Relaxed structures: Fm-3m Pt(111) on Fd-3m HfW2(111)

4 cells of Pt(111) on 1 of HfW2(111), with [01-1] along [10-1]; the film is strained by −4.0% and −4.0% in the plane and +5.4% along its normal. The learned potential PET-MAD placed the film on the substrate, for up to three pairs of terminations. DFT then relaxed up to 6 Å on each side of the interface, with the rest of the substrate held and the rest of the film rigid, and the same atoms of each slab alone.

The interface (Hf6Pt24W12), relaxed in r2SCAN+rVV10:
42
Lattice="5.3444 0 0 -2.6722 4.6284 0 0 0 40.32" pbc="T T F"
W 1.317 0.75 7.426
W 4.035 0.751 7.428
W 2.672 3.108 7.428
Hf 0.002 3.085 8.907
W 2.674 1.541 9.534
Hf -2.671 4.627 10.037
W -1.334 2.314 11.704
W 1.336 2.314 11.705
W 0 4.626 11.703
Hf 0 0 13.346
W 0.002 3.084 13.899
Hf 2.672 1.542 14.441
W 0.004 1.542 16.079
W -1.328 3.85 16.079
W 1.337 3.852 16.078
Hf 2.677 1.537 17.766
W -2.664 4.621 18.227
Hf 0.007 3.08 18.748
Pt 1.363 0.752 20.311
Pt 4 0.775 20.3
Pt 2.658 3.044 20.295
Pt -0.013 3.074 21.3
Pt 2.702 1.473 22.965
Pt 0.028 1.452 23.339
Pt -1.333 3.801 23.424
Pt 1.383 3.801 23.363
Pt 2.557 0.026 25.724
Pt 5.223 0.019 25.713
Pt 1.223 2.325 25.729
Pt 3.881 2.32 25.719
Pt 1.014 0.903 28.111
Pt 3.686 0.903 28.111
Pt -0.322 3.217 28.111
Pt 2.35 3.217 28.111
Pt -0.318 1.672 30.492
Pt 2.354 1.672 30.492
Pt -1.654 3.986 30.492
Pt 1.018 3.986 30.492
Pt 2.351 0.127 32.923
Pt 5.023 0.127 32.923
Pt 1.015 2.442 32.923
Pt 3.687 2.442 32.923

The strained slab of Fm-3m Pt(111) alone (Pt24), relaxed in r2SCAN+rVV10:
24
Lattice="5.3444 0 0 -2.6722 4.6284 0 0 0 25.6" pbc="T T F"
Pt -0.058 0.142 6.795
Pt 2.614 0.142 6.795
Pt -1.394 2.457 6.795
Pt 1.278 2.457 6.794
Pt 1.284 0.465 9.219
Pt 3.956 0.465 9.219
Pt -0.053 2.779 9.219
Pt 2.62 2.779 9.219
Pt -0.045 0.554 11.613
Pt 2.627 0.554 11.613
Pt -1.381 2.868 11.613
Pt 1.291 2.868 11.613
Pt 1.295 0.706 14.016
Pt 3.967 0.706 14.016
Pt -0.041 3.02 14.016
Pt 2.631 3.02 14.016
Pt -0.038 1.474 16.397
Pt 2.635 1.474 16.397
Pt -1.374 3.788 16.397
Pt 1.298 3.788 16.397
Pt 1.295 2.244 18.828
Pt 3.968 2.244 18.828
Pt -0.041 4.558 18.828
Pt 2.631 4.558 18.828

The interface (Hf6Pt24W12), relaxed in r2SCAN+rVV10:
42
Lattice="5.3444 0 0 -2.6722 4.6284 0 0 0 40.32" pbc="T T F"
Hf 2.679 1.549 7.407
W 0.011 0.003 7.821
Hf 0.012 3.09 8.327
W 1.34 0.771 9.938
W 4.013 0.772 9.942
W 2.677 3.085 9.942
Hf 0.003 3.086 11.579
W 2.674 1.542 12.116
Hf 0 0 12.67
W 2.672 0.003 14.312
W 1.34 2.313 14.313
W 4.007 2.314 14.312
Hf 0.002 0.001 15.941
W 0.002 3.086 16.486
Hf 2.675 1.543 17.064
W 0.013 1.503 18.652
W -1.368 3.878 18.66
W 1.379 3.869 18.652
Pt 1.346 0.777 20.884
Pt 4 0.779 20.87
Pt 0.004 3.086 20.87
Pt 2.675 3.079 20.884
Pt 0 1.556 23.335
Pt 2.673 1.554 23.328
Pt -1.337 3.869 23.338
Pt 1.335 3.868 23.336
Pt 2.621 0.07 25.732
Pt 5.292 0.07 25.733
Pt 1.285 2.384 25.732
Pt 3.956 2.384 25.732
Pt 1.175 0.936 28.115
Pt 3.847 0.936 28.115
Pt -0.162 3.25 28.115
Pt 2.511 3.25 28.115
Pt -0.158 1.705 30.496
Pt 2.515 1.705 30.496
Pt -1.494 4.019 30.496
Pt 1.179 4.019 30.496
Pt 2.511 0.16 32.927
Pt 5.184 0.16 32.927
Pt 1.175 2.474 32.927
Pt 3.848 2.474 32.927

The interface (Hf6Pt24W12), relaxed in r2SCAN+rVV10:
42
Lattice="5.3444 0 0 -2.6722 4.6284 0 0 0 40.32" pbc="T T F"
W 0.007 0.009 6.913
Hf 0.01 3.093 7.431
W 1.349 0.777 8.902
W 4.006 0.778 8.904
W 2.678 3.077 8.905
Hf 0.003 3.084 10.566
W 2.676 1.542 11.11
Hf -2.67 4.627 11.635
W 2.672 0 13.29
W -1.336 2.314 13.29
W 1.336 2.314 13.29
Hf -2.664 4.624 14.933
W 0.005 3.084 15.46
Hf 2.686 1.536 16.049
W 0.02 1.51 17.63
W 1.376 3.859 17.629
W -1.34 3.861 17.674
Hf 2.711 1.524 19.431
Pt 5.266 0.048 19.887
Pt 0.061 3.054 19.86
Pt 1.979 0.387 21.643
Pt 3.331 2.727 21.643
Pt 3.431 1.11 23.808
Pt 0.734 1.124 23.863
Pt -0.571 3.421 23.87
Pt 2.071 3.44 23.863
Pt -0.724 1.966 26.238
Pt 0.614 4.283 26.238
Pt 1.95 1.966 26.284
Pt -2.059 4.281 26.275
Pt 1.77 0.528 28.646
Pt 4.442 0.528 28.646
Pt 0.433 2.843 28.646
Pt 3.106 2.843 28.646
Pt 0.437 1.297 31.028
Pt 3.11 1.297 31.028
Pt -0.899 3.611 31.028
Pt 1.773 3.611 31.028
Pt -0.902 2.067 33.459
Pt 1.77 2.067 33.459
Pt -2.238 4.381 33.459
Pt 0.434 4.381 33.459
